Relaxed point defects in ZrSiTe4 (Cmc21)

Each is one defect in a periodic cell, named by the atoms that it adds and removes. Nearby atoms may have rearranged, and its site needn't be the most stable one. Unless it was free, the lattice is the bulk crystal's, which may come from another functional.

Te in place of one Si atom (Si7Te33Zr8, charge -2), loosely relaxed in r2SCAN+rVV10:
48
Lattice="5.9661 8.0476 0 3.9774 0 10.9837 9.9435 -8.0476 0" pbc="T T T"
Te 9.958 -3.476 1.828
Te 13.932 1.723 1.923
Te 1.925 1.525 1.979
Te 9.937 1.576 2.047
Te 5.921 1.745 1.994
Si 5.908 -3.699 2.14
Si 7.962 4.242 2.111
Si 4.027 4.362 2.124
Te 6.062 5.962 2.447
Te 3.904 -2.082 2.451
Te 12.316 -1.701 2.648
Te 7.588 -1.715 2.68
Te 13.894 -4.517 4.592
Te 9.952 -4.305 4.568
Te 7.963 3.546 4.641
Te 11.959 3.514 4.602
Te 6.008 -0.418 4.784
Te 13.908 -0.41 4.775
Te 9.944 -0.249 5.216
Te 7.958 7.751 5.183
Zr 15.87 -2.487 5.521
Zr 9.985 5.565 5.521
Zr 7.882 -2.405 5.61
Zr 12.012 -2.386 5.579
Si 11.986 -4.317 7.584
Te 9.959 -1.567 7.609
Si 5.969 3.702 7.589
Si 9.998 3.733 7.629
Si 13.895 3.746 7.645
Te 7.957 6.401 7.558
Te 5.878 -1.891 7.706
Te 13.978 -1.806 7.69
Te 13.936 -6.057 7.837
Te 7.962 1.984 7.927
Te 11.956 2.01 7.918
Te 15.913 2.022 7.861
Te 11.924 -3.568 10.074
Te 15.905 -3.58 10.069
Te 9.917 4.463 10.125
Te 13.898 4.479 10.132
Te 5.985 0.241 10.505
Te 9.914 0.299 10.614
Te 13.927 0.257 10.604
Te 17.877 0.259 10.551
Zr 13.924 -5.666 10.87
Zr 11.916 2.444 10.978
Zr 7.915 2.457 10.973
Zr 15.915 2.468 10.952

Te in place of one Si atom (Si7Te33Zr8, charge -4), loosely relaxed in r2SCAN+rVV10:
48
Lattice="5.9661 8.0476 0 3.9774 0 10.9837 9.9435 -8.0476 0" pbc="T T T"
Te 9.961 -3.451 1.784
Te 1.912 1.634 1.934
Te 13.91 1.773 1.897
Te 9.943 1.587 2.027
Te 5.905 1.742 1.989
Si 5.909 -3.716 2.119
Si 7.951 4.265 2.094
Si 4.026 4.382 2.1
Te 6.059 6.001 2.433
Te 3.904 -2.071 2.456
Te 12.317 -1.673 2.621
Te 7.582 -1.719 2.675
Te 9.959 -4.272 4.544
Te 13.931 -4.446 4.587
Te 7.943 3.559 4.613
Te 11.915 3.561 4.607
Te 13.903 -0.355 4.741
Te 6.009 -0.4 4.795
Te 7.992 7.745 4.848
Te 9.93 -0.244 5.179
Zr 15.956 -2.365 5.521
Zr 9.89 5.656 5.539
Zr 7.865 -2.407 5.602
Zr 12.026 -2.361 5.555
Si 12.014 -4.304 7.552
Te 9.963 -1.556 7.584
Si 13.893 3.73 7.622
Si 6.039 3.81 7.585
Si 9.938 3.806 7.64
Te 5.864 -1.845 7.707
Te 13.981 -1.774 7.679
Te 7.926 6.113 7.692
Te 13.946 -6.029 7.809
Te 15.925 2.019 7.813
Te 7.964 2.031 7.912
Te 11.942 2.037 7.907
Te 11.908 -3.542 10.038
Te 15.918 -3.571 10.081
Te 9.92 4.459 10.147
Te 13.902 4.474 10.112
Te 17.904 0.288 10.404
Te 5.971 0.233 10.517
Te 9.906 0.299 10.613
Te 13.936 0.259 10.578
Zr 13.914 -5.657 10.834
Zr 15.938 2.457 10.916
Zr 11.914 2.447 10.968
Zr 7.882 2.477 10.961

Te in place of one Si atom (Si7Te33Zr8, charge -6), loosely relaxed in r2SCAN+rVV10:
48
Lattice="5.9661 8.0476 0 3.9774 0 10.9837 9.9435 -8.0476 0" pbc="T T T"
Te 9.938 -3.476 1.768
Te 1.946 1.588 1.905
Te 13.918 1.713 1.897
Te 9.939 1.64 2.02
Si 5.897 -3.676 2.118
Te 5.902 1.932 2.08
Si 7.919 4.241 2.102
Si 4.07 4.316 2.121
Te 3.894 -2.053 2.447
Te 6.05 5.99 2.454
Te 7.578 -1.66 2.643
Te 12.271 -1.695 2.658
Te 9.932 -4.305 4.523
Te 13.894 -4.41 4.629
Te 7.954 3.604 4.642
Te 11.925 3.603 4.606
Te 6.032 -0.37 4.762
Te 13.858 -0.359 4.761
Te 7.968 7.772 4.875
Te 9.97 -0.25 5.042
Zr 15.928 -2.355 5.541
Zr 9.903 5.69 5.535
Zr 7.951 -2.353 5.587
Zr 11.925 -2.326 5.601
Si 11.977 -4.286 7.567
Si 6.036 3.798 7.578
Si 9.959 3.826 7.635
Si 13.929 3.781 7.627
Te 9.897 -1.9 7.682
Te 5.895 -1.825 7.689
Te 13.961 -1.747 7.704
Te 7.929 6.121 7.702
Te 13.943 -6.019 7.814
Te 15.921 2.033 7.837
Te 7.984 2.039 7.89
Te 11.949 2.058 7.914
Te 11.924 -3.573 10.071
Te 15.938 -3.619 10.083
Te 13.903 4.44 10.139
Te 9.935 4.488 10.149
Te 9.957 0.344 10.307
Te 17.895 0.259 10.428
Te 5.994 0.203 10.486
Te 13.932 0.245 10.612
Zr 13.929 -5.684 10.831
Zr 15.918 2.469 10.939
Zr 7.972 2.423 10.955
Zr 11.871 2.412 10.977

Te in place of one Si atom (Si7Te33Zr8, charge +1, atomic moments summing to 0.6 μB), relaxed in r2SCAN+rVV10:
48
Lattice="5.9661 8.0476 0 3.9774 0 10.9837 9.9435 -8.0476 0" pbc="T T T"
Zr 3.959 2.48 0.003
Te 9.925 -3.485 1.919
Te 1.919 1.598 2.014
Te 5.925 1.595 2.04
Te 9.901 1.564 2.036
Te 13.875 1.616 1.959
Si 5.867 -3.768 2.119
Si 4.083 4.336 2.135
Si 7.973 4.278 2.122
Te 3.947 -2.054 2.451
Te 7.662 -1.897 2.516
Te 6.063 5.999 2.453
Te 12.324 -1.8 2.583
Te 13.944 -4.512 4.611
Te 9.978 -4.415 4.601
Te 7.985 3.508 4.617
Te 11.96 3.52 4.608
Te 9.954 -0.285 5.124
Te 13.975 -0.318 5.121
Te 5.939 -0.274 5.162
Te 7.973 7.734 5.158
Zr 15.947 -2.507 5.512
Zr 7.929 -2.447 5.514
Zr 12.015 -2.437 5.532
Zr 9.954 5.536 5.51
Te 9.977 -1.588 7.532
Si 11.958 -4.338 7.568
Te 5.972 -1.621 7.558
Te 14.006 -1.626 7.582
Si 5.976 3.683 7.588
Si 9.951 3.693 7.617
Si 13.911 3.733 7.6
Te 7.999 6.408 7.555
Te 15.903 2.031 7.831
Te 13.917 -6.057 7.861
Te 7.958 1.998 7.934
Te 11.945 2.011 7.916
Te 11.865 -3.562 10.054
Te 15.867 -3.559 10.076
Te 9.904 4.497 10.102
Te 13.871 4.498 10.096
Te 17.852 0.278 10.524
Te 5.95 0.286 10.583
Te 9.901 0.312 10.584
Te 13.894 0.261 10.593
Zr 13.871 -5.636 10.88
Zr 15.866 2.456 10.946
Zr 11.916 2.449 10.981

Te in place of one Si atom (Si7Te33Zr8, charge -1, atomic moments summing to 0.6 μB), loosely relaxed in r2SCAN+rVV10:
48
Lattice="5.9661 8.0476 0 3.9774 0 10.9837 9.9435 -8.0476 0" pbc="T T T"
Te 9.962 -3.428 1.809
Te 1.94 1.544 1.993
Te 5.917 1.71 1.996
Te 13.922 1.684 1.956
Si 5.891 -3.691 2.14
Te 9.926 1.583 2.054
Si 4.048 4.346 2.13
Si 7.954 4.254 2.113
Te 3.897 -2.069 2.45
Te 6.053 5.98 2.45
Te 12.298 -1.766 2.637
Te 7.564 -1.713 2.657
Te 9.942 -4.325 4.53
Te 13.914 -4.524 4.601
Te 7.968 3.526 4.628
Te 11.954 3.51 4.597
Te 6.001 -0.425 4.834
Te 13.927 -0.387 4.919
Te 9.948 -0.263 5.203
Te 7.97 7.749 5.187
Zr 15.909 -2.501 5.512
Zr 9.982 5.552 5.516
Zr 7.888 -2.421 5.586
Zr 12.001 -2.43 5.564
Si 11.97 -4.347 7.583
Te 13.991 -1.724 7.621
Te 9.967 -1.587 7.592
Si 5.98 3.684 7.571
Si 9.987 3.72 7.626
Si 13.892 3.747 7.635
Te 7.973 6.398 7.561
Te 5.893 -1.844 7.668
Te 13.938 -6.068 7.85
Te 7.959 1.986 7.927
Te 11.955 2.008 7.923
Te 15.904 2.027 7.867
Te 11.915 -3.569 10.067
Te 15.898 -3.56 10.052
Te 9.918 4.478 10.116
Te 13.886 4.486 10.124
Te 5.985 0.246 10.536
Te 9.909 0.303 10.6
Te 13.921 0.26 10.622
Te 17.886 0.286 10.556
Zr 13.943 -5.653 10.884
Zr 11.911 2.448 10.982
Zr 7.923 2.469 10.972
Zr 15.899 2.479 10.967

Te in place of one Si atom (Si7Te33Zr8, charge -5, atomic moments summing to 0.6 μB), loosely relaxed in r2SCAN+rVV10:
48
Lattice="5.9661 8.0476 0 3.9774 0 10.9837 9.9435 -8.0476 0" pbc="T T T"
Te 9.948 -3.482 1.8
Te 1.916 1.648 1.915
Te 13.935 1.827 1.943
Te 9.938 1.581 2.027
Te 5.902 1.747 1.981
Si 5.922 -3.723 2.135
Si 7.956 4.273 2.09
Si 4.014 4.371 2.081
Te 6.049 6.002 2.421
Te 3.912 -2.062 2.463
Te 12.279 -1.7 2.611
Te 7.61 -1.729 2.676
Te 13.915 -4.439 4.574
Te 9.951 -4.284 4.634
Te 7.946 3.567 4.609
Te 11.917 3.58 4.626
Te 13.898 -0.338 4.712
Te 6.017 -0.387 4.778
Te 7.988 7.741 4.842
Te 9.937 -0.239 5.138
Zr 15.944 -2.364 5.506
Zr 9.898 5.665 5.542
Zr 7.895 -2.379 5.622
Zr 12.001 -2.34 5.565
Si 11.99 -4.282 7.56
Te 9.966 -1.62 7.639
Si 6.028 3.802 7.563
Si 9.951 3.805 7.631
Si 13.923 3.753 7.631
Te 5.868 -1.843 7.713
Te 13.981 -1.781 7.665
Te 7.917 6.095 7.681
Te 13.929 -6.016 7.801
Te 15.927 2.025 7.83
Te 7.969 2.03 7.887
Te 11.961 2.047 7.91
Te 15.901 -3.593 10.064
Te 11.892 -3.538 10.056
Te 9.926 4.455 10.141
Te 13.923 4.462 10.13
Te 17.891 0.285 10.377
Te 5.969 0.219 10.511
Te 9.919 0.295 10.585
Te 13.934 0.251 10.578
Zr 13.89 -5.663 10.829
Zr 7.893 2.468 10.941
Zr 11.93 2.448 10.969
Zr 15.944 2.444 10.951
